Relaxed point defects in LiCuZnGeS4 (I-4)

Each is one defect in a periodic cell, named by the atoms that it adds and removes. Nearby atoms may have rearranged, and its site needn't be the most stable one. Unless it was free, the lattice is the bulk crystal's, which may come from another functional.

Zn in place of one Ge atom (Cu6Ge5Li6S24Zn7, charge -2), relaxed in r2SCAN:
48
Lattice="2.6395 -7.9185 -5.4595 -2.6395 7.9185 -5.4595 10.558 0 0" pbc="T T T"
S 3.898 -1.311 -9.533
S 9.146 -1.296 -9.517
S 1.417 1.311 -9.535
S 6.655 1.317 -9.503
Zn 10.597 -2.698 -8.268
Ge 2.633 -0.028 -8.197
Ge 7.921 0.012 -8.185
Zn 0.002 2.64 -8.193
Zn 5.28 2.636 -8.153
Zn 5.24 -2.685 -8.116
S 9.22 -4.033 -6.852
S 1.315 -1.264 -6.876
S 3.979 -3.99 -6.788
S 6.622 -1.227 -6.846
S 3.943 1.221 -6.845
S 9.235 1.24 -6.843
S 1.326 4.039 -6.84
S 6.616 4.053 -6.846
Cu 5.298 -5.264 -5.469
Cu 10.55 -5.293 -5.465
Li 2.662 -2.643 -5.48
Li 7.914 -2.645 -5.464
Cu -0.024 5.287 -5.451
Cu 0.02 -0.009 -5.449
Cu 5.282 -0.008 -5.446
Li 2.635 2.616 -5.445
Li 7.927 2.661 -5.444
Cu 5.28 5.284 -5.446
S 11.783 -3.95 -4.075
S 4.055 -1.346 -4.057
S 9.301 -1.331 -4.075
S 1.294 1.312 -4.137
S 6.519 1.324 -4.062
S -1.292 3.965 -4.136
S 4.043 3.952 -4.064
S 6.547 -3.959 -4.043
Zn 2.604 0.056 -2.811
Ge 5.28 -2.655 -2.726
Ge 10.565 -2.613 -2.735
Zn 7.959 0.042 -2.654
Zn 0.001 2.638 -2.73
Ge 5.28 2.638 -2.728
S 1.328 -1.377 -1.417
S 6.577 -1.416 -1.385
S 3.98 1.39 -1.392
S 9.221 1.347 -1.328
Li 5.286 0.002 -0.001
Li 10.539 0.003 -0.019

Zn in place of one Ge atom (Cu6Ge5Li6S24Zn7, charge -1, atomic moments summing to 0.8 μB), relaxed in r2SCAN:
48
Lattice="2.6395 -7.9185 -5.4595 -2.6395 7.9185 -5.4595 10.558 0 0" pbc="T T T"
Li 5.277 0.004 -10.913
S 3.888 -1.312 -9.53
S 9.144 -1.308 -9.516
S 1.419 1.312 -9.529
S 6.66 1.31 -9.5
Zn 10.599 -2.689 -8.268
Ge 2.641 -0.021 -8.188
Ge 7.92 -0.001 -8.182
Zn 0.001 2.639 -8.187
Zn 5.28 2.637 -8.154
Zn 5.245 -2.681 -8.127
S 9.233 -4.04 -6.857
S 1.329 -1.275 -6.871
S 3.983 -3.996 -6.797
S 6.622 -1.238 -6.844
S 3.947 1.227 -6.841
S 9.238 1.229 -6.844
S 1.322 4.049 -6.843
S 6.613 4.048 -6.843
Li 13.167 -7.912 -5.456
Cu 5.298 -5.258 -5.477
Cu 10.544 -5.301 -5.477
Li 2.674 -2.648 -5.457
Li 7.923 -2.647 -5.456
Cu 0.039 -0.012 -5.471
Cu 5.288 -0.011 -5.459
Cu -0.039 5.289 -5.471
Cu 5.274 5.287 -5.459
Li 2.631 2.621 -5.437
Li 7.929 2.655 -5.437
S 11.78 -3.953 -4.068
S 4.057 -1.333 -4.056
S 9.312 -1.33 -4.072
S 1.283 1.304 -4.138
S 6.515 1.32 -4.063
S -1.281 3.972 -4.137
S 4.047 3.957 -4.064
S 6.541 -3.951 -4.04
Zn 2.602 0.049 -2.809
Ge 5.28 -2.641 -2.722
Ge 10.559 -2.62 -2.728
Zn 7.956 0.038 -2.666
Zn 0.002 2.638 -2.731
Ge 5.28 2.638 -2.735
S 1.314 -1.365 -1.412
S 6.578 -1.404 -1.383
S 3.968 1.397 -1.396
S 9.217 1.354 -1.337

Ge in place of one S atom (Cu6Ge7Li6S23Zn6, charge -2), relaxed in r2SCAN:
48
Lattice="2.6395 -7.9185 -5.4595 -2.6395 7.9185 -5.4595 10.558 0 0" pbc="T T T"
S 9.135 -1.25 -9.558
S 6.588 1.324 -9.637
S 3.871 -1.341 -9.51
S 1.4 1.304 -9.496
Zn 5.274 2.638 -8.26
Zn 10.499 -2.612 -8.239
Ge 2.629 -0.031 -8.172
Ge 7.869 0.075 -8.22
Zn 5.229 -2.678 -8.099
Zn 0.026 2.586 -8.055
S 1.321 -1.305 -6.868
S 6.593 -1.23 -6.855
S 4 1.22 -6.892
S 3.886 -4.024 -6.807
S 9.227 -4.012 -6.822
S 9.258 1.152 -6.766
S 1.383 4.049 -6.816
S 6.613 3.968 -6.836
Li 2.945 2.863 -5.61
Cu 5.249 -5.286 -5.484
Li 7.884 -2.63 -5.476
Cu 5.314 5.259 -5.468
Li 2.597 7.857 -5.487
Cu 10.572 -5.25 -5.445
Li 2.623 -2.647 -5.406
Cu 10.513 -0.149 -5.426
Cu 5.3 0.008 -5.439
Li 7.965 2.608 -5.419
Cu -0.023 5.239 -5.432
Ge 1.362 1.435 -4.475
S 6.501 -3.949 -4.087
S 4.039 -1.311 -4.069
S 9.225 3.993 -4.05
S 11.818 -3.999 -3.989
S 9.285 -1.41 -4.022
S 6.525 1.328 -4.027
S 4.107 4.013 -3.985
Zn 2.503 0.112 -2.879
Ge 0.071 2.557 -2.889
Ge 5.258 -2.616 -2.762
Ge 10.57 -2.665 -2.68
Zn 7.967 0.024 -2.66
Ge 5.281 2.63 -2.673
S 1.329 -1.419 -1.379
S 6.6 -1.417 -1.391
S 3.971 1.38 -1.364
S 9.242 1.433 -1.366
Li 0.003 0.022 -0.036

Ge in place of one S atom (Cu6Ge7Li6S23Zn6, charge -1, atomic moments summing to 0.6 μB), loosely relaxed in r2SCAN:
48
Lattice="2.6395 -7.9185 -5.4595 -2.6395 7.9185 -5.4595 10.558 0 0" pbc="T T T"
S 9.14 -1.282 -9.558
S 6.627 1.305 -9.588
S 3.884 -1.334 -9.528
S 1.402 1.307 -9.521
Zn 10.52 -2.647 -8.238
Ge 2.639 -0.021 -8.201
Ge 7.866 0.011 -8.242
Zn 0.007 2.631 -8.161
Zn 5.292 2.636 -8.215
Zn 5.232 -2.669 -8.12
S 1.332 -1.296 -6.897
S 6.605 -1.234 -6.859
S 3.994 1.203 -6.882
S 9.172 1.223 -6.889
S 1.355 4.043 -6.855
S 3.903 -4.008 -6.793
S 9.21 -4.002 -6.832
S 6.614 4.026 -6.849
Cu 10.456 -0.113 -5.604
Li 2.831 2.762 -5.629
Cu 5.262 -5.27 -5.469
Li 2.637 7.859 -5.473
Cu 10.539 -5.236 -5.434
Li 2.636 -2.609 -5.415
Li 7.92 -2.597 -5.44
Cu 5.302 -0.01 -5.429
Li 7.932 2.64 -5.44
Cu -0.006 5.224 -5.419
Cu 5.276 5.244 -5.437
Ge 1.299 1.248 -4.308
S 6.54 -3.959 -4.078
S 11.794 -3.939 -4.041
S 4.074 -1.34 -4.044
S 9.33 -1.3 -4.035
S 6.519 1.342 -4.041
S 4.033 3.95 -4.015
S -1.3 3.96 -4.05
Zn 2.632 0.071 -2.752
Ge 0.048 2.585 -2.79
Ge 5.303 -2.642 -2.749
Ge 10.583 -2.615 -2.692
Zn 7.941 0.049 -2.664
Ge 5.277 2.635 -2.684
S 6.611 -1.42 -1.386
S 1.341 -1.42 -1.345
S 4.01 1.397 -1.324
S 9.225 1.44 -1.337
Li -0.002 0.017 -0.032

Ge in place of one Li atom (Cu6Ge7Li5S24Zn6, charge +3), loosely relaxed in r2SCAN:
48
Lattice="2.6395 -7.9185 -5.4595 -2.6395 7.9185 -5.4595 10.558 0 0" pbc="T T T"
Ge 0.002 -0.002 -10.907
S 3.891 -1.334 -9.553
S 9.186 -1.318 -9.632
S 1.373 1.312 -9.629
S 6.667 1.327 -9.552
Zn 10.653 -2.728 -8.178
Zn 5.325 -2.635 -8.203
Ge 2.687 -0.096 -8.165
Ge 7.87 0.087 -8.166
Zn 5.236 2.63 -8.203
Zn -0.099 2.721 -8.175
S 9.271 -4.034 -6.857
S 1.288 -1.236 -6.874
S 6.638 -1.229 -6.865
S 3.923 1.221 -6.868
S 9.267 1.227 -6.874
S 1.288 4.029 -6.86
S 3.961 -3.999 -6.841
S 6.599 3.993 -6.839
Cu 5.269 -5.254 -5.483
Li 7.92 -2.66 -5.459
Li 2.63 -2.59 -5.475
Cu 5.278 -0.006 -5.462
Li 7.931 2.583 -5.474
Li 2.639 2.651 -5.463
Cu 5.289 5.244 -5.478
Cu 10.565 -5.259 -5.431
Cu 0.001 -0.003 -5.447
Cu -0.006 5.252 -5.432
S 6.484 -3.967 -4.07
S 11.775 -3.863 -4.07
S 4.034 -1.334 -4.063
S 9.287 -1.284 -4.055
S 1.273 1.278 -4.055
S 6.524 1.323 -4.068
S -1.215 3.857 -4.068
S 4.072 3.955 -4.068
Ge 10.427 -2.669 -2.758
Ge 0.129 2.659 -2.754
Ge 5.255 -2.656 -2.731
Zn 7.788 -0.088 -2.738
Zn 2.767 0.079 -2.736
Ge 5.311 2.649 -2.733
S 6.548 -1.444 -1.355
S 4.013 1.439 -1.361
S 1.284 -1.375 -1.29
S 9.27 1.364 -1.288
Li 5.279 -0.002 -0.004

Ge in place of one Cu atom (Cu5Ge7Li6S24Zn6, charge +3), loosely relaxed in r2SCAN:
48
Lattice="2.6395 -7.9185 -5.4595 -2.6395 7.9185 -5.4595 10.558 0 0" pbc="T T T"
S 3.842 -1.299 -9.492
S 9.179 -1.327 -9.535
S 1.378 1.322 -9.535
S 6.712 1.295 -9.493
Zn 10.434 -2.734 -8.197
Zn 5.269 -2.645 -8.194
Ge 7.853 -0.123 -8.231
Ge 2.701 0.119 -8.23
Zn 5.287 2.642 -8.194
Zn 0.122 2.729 -8.196
S 3.947 -4.089 -6.886
S 6.61 4.086 -6.885
S 9.206 -4.097 -6.819
S 6.587 -1.26 -6.821
S 1.31 -1.245 -6.796
S 9.245 1.238 -6.796
S 3.97 1.255 -6.822
S 1.35 4.094 -6.82
Cu 5.276 -5.271 -5.455
Cu 10.556 -5.334 -5.462
Li 7.873 -2.702 -5.512
Ge 0 -0.001 -5.467
Cu 5.278 -0.003 -5.452
Li 2.685 2.699 -5.515
Cu 0.001 5.33 -5.463
Cu 5.279 5.267 -5.454
Li 2.686 -2.724 -5.422
Li 7.871 2.718 -5.423
S 6.532 -3.967 -4.074
S 11.805 -4.01 -4.073
S 4.07 -1.373 -4.107
S 9.313 -1.314 -4.134
S 1.243 1.313 -4.133
S 6.484 1.369 -4.107
S -1.249 4.005 -4.075
S 4.022 3.963 -4.073
Ge 10.66 -2.688 -2.703
Ge 5.319 -2.641 -2.74
Zn 2.763 -0.097 -2.712
Zn 7.79 0.093 -2.711
Ge 5.239 2.639 -2.74
Ge -0.104 2.685 -2.702
S 1.319 -1.37 -1.406
S 6.616 -1.398 -1.401
S 3.939 1.395 -1.404
S 9.236 1.365 -1.407
Li 5.276 -0.001 -0.006
Li 10.557 -0.002 -0.005

Ge in place of one Cu atom (Cu5Ge7Li6S24Zn6, charge +2, atomic moments summing to 0.7 μB), relaxed in r2SCAN:
48
Lattice="2.6395 -7.9185 -5.4595 -2.6395 7.9185 -5.4595 10.558 0 0" pbc="T T T"
S 9.16 -1.307 -9.558
S 1.396 1.303 -9.558
S 3.887 -1.309 -9.543
S 6.669 1.306 -9.543
Zn 10.472 -2.716 -8.253
Ge 7.857 -0.061 -8.254
Ge 2.699 0.057 -8.253
Zn 0.084 2.712 -8.253
Zn 5.276 -2.637 -8.188
Zn 5.282 2.635 -8.188
S 1.384 -1.315 -6.927
S 9.173 1.311 -6.926
S 9.219 -4.06 -6.849
S 3.95 -4.035 -6.84
S 6.602 -1.235 -6.842
S 3.954 1.232 -6.844
S 6.606 4.033 -6.839
S 1.337 4.056 -6.849
Cu 5.276 -5.262 -5.452
Cu 10.543 -5.298 -5.463
Li 7.866 -2.698 -5.509
Cu 5.278 -0.002 -5.456
Ge 10.557 -0.002 -5.459
Li 2.691 2.694 -5.51
Cu 0.012 5.294 -5.463
Cu 5.279 5.259 -5.451
Li 2.678 -2.668 -5.417
Li 7.878 2.664 -5.417
S 6.526 -3.963 -4.063
S 11.785 -3.958 -4.09
S 4.057 -1.34 -4.074
S 6.499 1.336 -4.074
S -1.229 3.954 -4.09
S 4.029 3.959 -4.063
S 9.228 -1.405 -4.005
S 1.327 1.401 -4.006
Ge 10.605 -2.697 -2.679
Ge 5.301 -2.644 -2.736
Zn 2.727 -0.066 -2.668
Zn 7.827 0.062 -2.667
Ge 5.255 2.64 -2.737
Ge -0.049 2.694 -2.679
S 1.307 -1.403 -1.38
S 6.592 -1.416 -1.373
S 3.963 1.412 -1.374
S 9.248 1.399 -1.38
Li 5.278 -0.001 -0.022
Li 10.557 -0.002 -0.014

Ge in place of one Zn atom (Cu6Ge7Li6S24Zn5, charge +2), relaxed in r2SCAN:
48
Lattice="2.6395 -7.9185 -5.4595 -2.6395 7.9185 -5.4595 10.558 0 0" pbc="T T T"
S 9.178 -1.314 -9.553
S 3.855 -1.29 -9.536
S 6.682 1.323 -9.55
S 1.36 1.375 -9.51
Ge 7.898 -0.028 -8.269
Zn 10.548 -2.67 -8.191
Zn 5.287 -2.634 -8.184
Ge -0.002 2.637 -8.175
Zn 5.279 2.64 -8.199
Ge 2.655 -0.031 -8.126
S 3.936 -4.026 -6.863
S 6.632 -1.197 -6.851
S 9.281 1.272 -6.863
S 1.274 4.006 -6.866
S 9.237 -4.042 -6.826
S 1.298 -1.241 -6.842
S 3.948 1.247 -6.844
S 6.613 4.03 -6.845
Cu 5.253 -5.267 -5.484
Cu 10.586 -5.293 -5.478
Li 2.656 -2.636 -5.493
Li 7.917 -2.64 -5.475
Cu 5.275 0.01 -5.457
Cu 5.283 5.266 -5.458
Cu 0.007 0.021 -5.434
Li 2.661 2.628 -5.425
Li 7.896 2.651 -5.422
Cu -0.008 5.26 -5.432
S 6.513 -3.965 -4.093
S 11.839 -4.014 -4.051
S 9.343 -1.351 -4.08
S 4.022 -1.329 -4.092
S 1.25 1.344 -4.069
S 6.508 1.319 -4.053
S -1.248 3.935 -4.068
S 4.05 3.956 -4.053
Ge 5.302 -2.614 -2.808
Ge 10.542 -2.608 -2.669
Zn 2.649 0.027 -2.733
Zn 7.912 -0.007 -2.726
Ge 0 2.638 -2.736
Ge 5.28 2.639 -2.71
S 1.341 -1.401 -1.383
S 6.565 -1.441 -1.39
S 3.963 1.399 -1.37
S 9.261 1.385 -1.402
Li 5.279 -0.002 -0.014
Li 10.544 -0.003 -0.032

Zn in place of one Li atom (Cu16Ge16Li15S64Zn17, charge +1), relaxed in r2SCAN:
128
Lattice="10.558 10.558 0 -10.558 10.558 0 0 10.558 10.9189" pbc="T T T"
Li 0.003 5.31 -0.001
Li 5.28 5.288 0.004
Cu -2.635 7.918 0.002
Cu 2.637 7.92 0.002
Li -5.259 10.564 0.002
Li 0.001 10.566 0.001
Li 5.26 10.569 0.002
Cu -2.636 13.189 0.003
Cu 2.635 13.191 0.002
Cu 7.908 13.212 0.022
Li -0.002 15.822 -0.001
Cu 2.652 18.455 0.021
S -1.395 3.995 1.381
S -3.874 6.59 1.389
S 1.408 6.59 1.397
S -6.664 9.247 1.38
S -1.394 9.253 1.389
S 3.88 9.254 1.392
S -9.169 11.868 1.354
S -3.871 11.862 1.396
S 1.403 11.864 1.395
S 6.674 11.87 1.387
S -6.677 14.525 1.392
S -1.398 14.526 1.393
S 3.882 14.528 1.384
S 1.403 17.123 1.385
S -3.87 17.15 1.397
S -1.382 19.807 1.358
Zn -0.027 2.678 2.736
Ge 2.642 5.282 2.731
Zn -0.001 7.92 2.733
Zn 5.267 7.914 2.728
Ge -2.636 10.549 2.732
Ge 2.637 10.557 2.733
Ge 7.908 10.592 2.733
Zn -5.271 13.19 2.728
Zn -0.003 13.184 2.734
Zn 5.266 13.204 2.741
Ge -2.64 15.825 2.731
Ge 2.647 15.819 2.737
Ge 7.911 15.847 2.738
Zn 0.023 18.426 2.739
Zn 5.287 18.46 2.741
Ge 2.649 21.074 2.729
S -1.337 6.524 4.077
S -3.957 9.323 4.069
S 1.331 9.319 4.072
S -6.64 11.792 4.054
S -1.341 11.795 4.08
S 3.947 11.791 4.076
S -9.228 14.596 4.065
S -3.952 14.595 4.072
S 1.327 14.591 4.07
S 6.612 14.597 4.07
S -6.616 17.077 4.079
S -1.34 17.075 4.075
S 3.936 17.076 4.076
S -3.929 19.88 4.05
S 1.311 19.875 4.056
S -1.321 22.357 4.064
Li -2.641 7.936 5.46
Li 2.638 7.928 5.46
Cu -5.287 10.564 5.457
Cu 0 10.554 5.458
Li -7.92 13.206 5.46
Li -2.638 13.203 5.461
Li 2.642 13.198 5.459
Li 7.924 13.206 5.462
Cu -10.551 15.843 5.465
Cu -5.279 15.834 5.462
Cu -0.007 15.824 5.467
Cu 5.279 15.834 5.461
Li -2.637 18.484 5.462
Li 2.634 18.486 5.461
Cu -5.27 21.103 5.458
Cu 0 21.112 5.466
S -4.035 17.169 6.846
S 1.24 17.167 6.846
S 6.525 17.174 6.846
S -1.236 19.782 6.849
S -4.031 22.446 6.848
S 1.245 22.45 6.843
S -1.236 9.242 6.866
S -4.031 11.893 6.852
S 1.245 11.877 6.859
S -6.514 14.504 6.85
S -1.229 14.482 6.873
S 4.044 14.5 6.85
S -9.319 17.191 6.867
S -6.517 19.782 6.854
S 4.041 19.786 6.852
S -1.23 25.066 6.851
Ge 0.04 13.203 8.194
Zn -2.638 15.841 8.195
Zn 2.652 15.846 8.181
Zn 7.905 15.818 8.182
Ge -5.273 18.47 8.192
Ge 0.005 18.476 8.19
Ge 5.27 18.466 8.185
Ge 10.522 18.462 8.192
Zn -7.875 21.139 8.184
Zn -2.636 21.108 8.193
Zn 2.634 21.111 8.192
Zn 7.875 21.085 8.19
Ge -0.002 23.745 8.189
Ge -5.266 23.758 8.185
Ge 5.275 23.752 8.192
Zn 2.635 26.379 8.194
S -3.969 14.432 9.532
S 1.309 14.45 9.54
S -6.597 17.238 9.524
S -1.309 17.242 9.523
S 3.967 17.241 9.531
S -3.975 19.71 9.532
S 1.302 19.717 9.534
S 6.564 19.714 9.545
S -6.571 22.517 9.536
S -1.311 22.513 9.526
S 3.965 22.52 9.525
S -3.975 24.991 9.539
S 1.3 24.988 9.53
S -1.316 27.783 9.534
S -1.312 11.948 9.566
S -9.244 19.727 9.565
Zn 0.002 10.556 10.917
Cu 2.653 13.21 10.903
Li -5.278 15.845 10.917
Cu 7.91 18.46 10.907

Zn in place of one Cu atom (Cu15Ge16Li16S64Zn17, charge +1), relaxed in r2SCAN:
128
Lattice="10.558 10.558 0 -10.558 10.558 0 0 10.558 10.9189" pbc="T T T"
Cu -2.633 2.633 0.001
Li -5.279 5.287 -0.001
Cu -2.635 7.923 0.004
Cu 2.647 7.919 0.006
Li -5.288 10.566 0.002
Li 0.001 10.567 0.007
Li 5.288 10.569 0.002
Cu -2.647 13.194 0.007
Cu 2.636 13.188 0.004
Cu 2.633 18.478 0.001
S -1.395 3.976 1.385
S -3.874 6.59 1.383
S 1.406 6.588 1.391
S -6.696 9.256 1.399
S -1.392 9.256 1.388
S 3.89 9.259 1.387
S -9.158 11.871 1.388
S -3.881 11.86 1.392
S 1.401 11.863 1.393
S 6.703 11.862 1.402
S -6.672 14.531 1.387
S -1.397 14.531 1.388
S 3.882 14.528 1.378
S -3.877 17.147 1.392
S 1.404 17.143 1.389
S -1.389 19.807 1.384
Zn 0.031 2.687 2.707
Ge -2.639 5.286 2.728
Ge 2.651 5.285 2.724
Zn -5.272 7.915 2.73
Zn 0.002 7.918 2.732
Zn 5.265 7.904 2.727
Ge -7.898 10.594 2.718
Ge -2.635 10.556 2.732
Ge 2.637 10.553 2.731
Zn -5.267 13.204 2.727
Zn -0.005 13.189 2.733
Zn 5.269 13.192 2.73
Ge -2.649 15.826 2.725
Ge 2.641 15.823 2.727
Zn -0.035 18.419 2.708
Ge -2.659 21.074 2.717
S -1.338 6.521 4.073
S -3.951 9.321 4.064
S 1.328 9.321 4.068
S -6.61 11.801 4.081
S -1.337 11.796 4.076
S 3.941 11.796 4.071
S -9.223 14.612 4.071
S -3.949 14.598 4.074
S 1.329 14.596 4.066
S 6.603 14.603 4.056
S -6.618 17.077 4.081
S -1.344 17.063 4.08
S 3.947 17.07 4.062
S 1.349 19.839 4.052
S -3.958 19.874 4.075
S -1.355 22.392 4.06
Li -7.888 13.242 5.444
Li -2.669 18.451 5.448
Cu -0.001 5.288 5.461
Li -2.637 7.933 5.456
Li 2.635 7.929 5.46
Cu -5.267 10.559 5.462
Cu 0.001 10.556 5.462
Cu 5.268 10.554 5.463
Li -2.634 13.205 5.461
Li 2.638 13.201 5.456
Li 7.885 13.236 5.471
Cu -5.279 15.835 5.464
Cu 0.003 15.824 5.462
Cu 5.28 15.835 5.459
Li 2.676 18.455 5.472
Zn 0.003 21.118 5.459
S -1.234 9.225 6.85
S -4.031 11.894 6.848
S 1.243 11.894 6.846
S 4.042 14.504 6.844
S 1.249 17.167 6.84
S 6.526 17.174 6.839
S 4.057 19.778 6.846
S -4.047 22.458 6.844
S -1.239 25.068 6.844
S -6.51 14.51 6.862
S -1.235 14.505 6.855
S -9.313 17.172 6.851
S -4.04 17.167 6.859
S -6.519 19.783 6.852
S -1.271 19.766 6.864
S 1.282 22.472 6.861
Ge 0 7.918 8.189
Zn 2.633 10.557 8.187
Ge -5.269 13.195 8.191
Ge 0.001 13.191 8.189
Ge 5.27 13.206 8.196
Zn -7.92 15.84 8.192
Zn -2.641 15.823 8.192
Zn 2.647 15.82 8.194
Zn 7.908 15.845 8.193
Ge -5.289 18.473 8.191
Ge 0.038 18.453 8.203
Ge 5.29 18.463 8.195
Zn -2.695 21.142 8.213
Zn 2.692 21.081 8.213
Zn 7.922 21.108 8.188
Ge -0.038 23.772 8.204
S -1.31 11.957 9.526
S -3.974 14.434 9.543
S 1.296 14.441 9.533
S -6.594 17.24 9.536
S 3.965 17.238 9.526
S -1.309 17.258 9.516
S -9.257 19.717 9.533
S -3.98 19.714 9.537
S 1.309 19.722 9.534
S 6.584 19.714 9.534
S -6.593 22.519 9.527
S -1.319 22.511 9.529
S 3.97 22.518 9.53
S -3.974 24.997 9.533
S 1.3 24.974 9.523
S -1.305 27.791 9.527
Li 0.001 10.567 10.909
Cu 2.639 13.204 10.915
Li 5.279 15.847 10.917
Li -0.001 15.854 10.916
Li 0.002 26.396 10.916
Cu -2.637 29.025 10.916

Cu in place of one Zn atom (Cu17Ge16Li16S64Zn15, charge -1), relaxed in r2SCAN:
128
Lattice="10.558 10.558 0 -10.558 10.558 0 0 10.558 10.9189" pbc="T T T"
Li -5.28 5.291 -0.001
Li -0.007 5.261 0.034
Li 5.274 5.282 0.006
Cu -7.918 7.919 0.001
Cu -2.643 7.913 0
Cu 2.64 7.912 0.009
Li -10.551 10.595 0.036
Li 5.283 10.571 0.006
Cu -7.922 13.173 0.03
Cu 7.922 13.216 0.029
Cu -2.641 18.477 0.009
S -1.379 3.954 1.411
S -3.888 6.593 1.391
S 1.406 6.585 1.396
S -6.664 9.245 1.388
S -1.396 9.253 1.386
S 3.884 9.256 1.389
S -9.172 11.885 1.42
S -3.876 11.866 1.394
S 1.401 11.863 1.392
S 6.683 11.855 1.398
S -6.675 14.54 1.395
S -1.395 14.533 1.388
S 3.883 14.529 1.388
S -3.878 17.14 1.392
S 1.403 17.142 1.391
S -1.397 19.81 1.392
Ge -2.619 5.253 2.695
Zn -0.005 7.893 2.73
Ge -7.937 10.578 2.698
Ge -2.643 10.55 2.728
Ge 2.641 10.553 2.734
Zn -5.301 13.194 2.733
Zn -0.003 13.192 2.732
Zn 5.298 13.191 2.732
Ge -2.641 15.836 2.733
Ge 2.642 15.833 2.728
Zn -5.283 18.47 2.74
Zn 0.001 18.491 2.732
Zn 5.276 18.471 2.723
Cu -0.004 23.747 2.731
Ge -7.942 15.813 2.763
Ge -2.615 21.131 2.763
S -9.252 14.581 4.041
S -1.315 22.369 4.049
S -1.347 6.517 4.068
S -3.949 9.317 4.068
S 1.325 9.32 4.067
S -6.617 11.793 4.073
S -1.339 11.796 4.074
S 3.94 11.797 4.076
S -3.949 14.597 4.069
S 1.328 14.597 4.067
S 6.608 14.602 4.062
S -6.61 17.086 4.076
S -1.335 17.074 4.075
S 3.937 17.075 4.074
S -3.957 19.866 4.066
S 1.339 19.877 4.061
Cu 0.016 5.272 5.434
Li -7.948 13.213 5.422
Li 7.95 13.201 5.419
Cu -0.018 21.115 5.434
Li -2.636 7.923 5.454
Li 2.641 7.925 5.458
Cu -0.001 10.555 5.466
Li -2.641 13.205 5.463
Li 2.641 13.207 5.464
Cu -5.283 15.835 5.462
Cu 0.001 15.834 5.466
Cu 5.283 15.835 5.455
Li -2.642 18.486 5.458
Li 2.635 18.488 5.454
Cu -5.274 21.113 5.46
Cu 5.277 21.112 5.457
S -4.037 11.89 6.849
S -6.524 14.495 6.839
S -9.321 17.174 6.844
S 6.522 17.173 6.846
S -1.226 19.777 6.848
S 4.043 19.782 6.849
S 1.236 22.444 6.838
S -4.021 22.459 6.83
S -1.229 25.069 6.843
S -1.24 9.226 6.857
S 1.245 11.892 6.854
S -1.238 14.504 6.857
S 4.049 14.505 6.852
S -4.033 17.166 6.853
S 1.251 17.168 6.853
S -6.517 19.788 6.855
Ge -5.284 13.198 8.186
Ge -0.001 13.195 8.202
Zn -7.923 15.831 8.175
Zn -2.642 15.829 8.205
Zn 2.636 15.82 8.2
Ge -10.549 18.477 8.195
Ge -5.281 18.472 8.188
Ge -0.004 18.465 8.196
Ge 5.277 18.472 8.191
Zn -7.918 21.114 8.205
Zn -2.638 21.109 8.171
Zn 2.629 21.112 8.181
Zn 7.919 21.118 8.201
Ge -5.271 23.743 8.186
Ge -0.002 23.75 8.178
Zn -2.635 26.387 8.184
S -1.318 11.968 9.537
S -3.984 14.429 9.536
S 1.307 14.427 9.543
S -6.596 17.235 9.52
S -1.304 17.226 9.541
S 3.967 17.236 9.531
S -9.264 19.727 9.548
S -3.974 19.717 9.523
S 1.304 19.711 9.534
S 6.578 19.714 9.537
S -6.588 22.524 9.531
S -1.314 22.514 9.521
S 3.966 22.511 9.522
S -3.976 24.998 9.531
S 1.301 24.994 9.528
S -1.314 27.8 9.526
Li -5.28 21.121 10.918
Li -0.001 21.122 10.915
Cu -2.64 23.752 10.918
Cu 2.638 23.752 10.917
Li -0.001 26.405 10.914
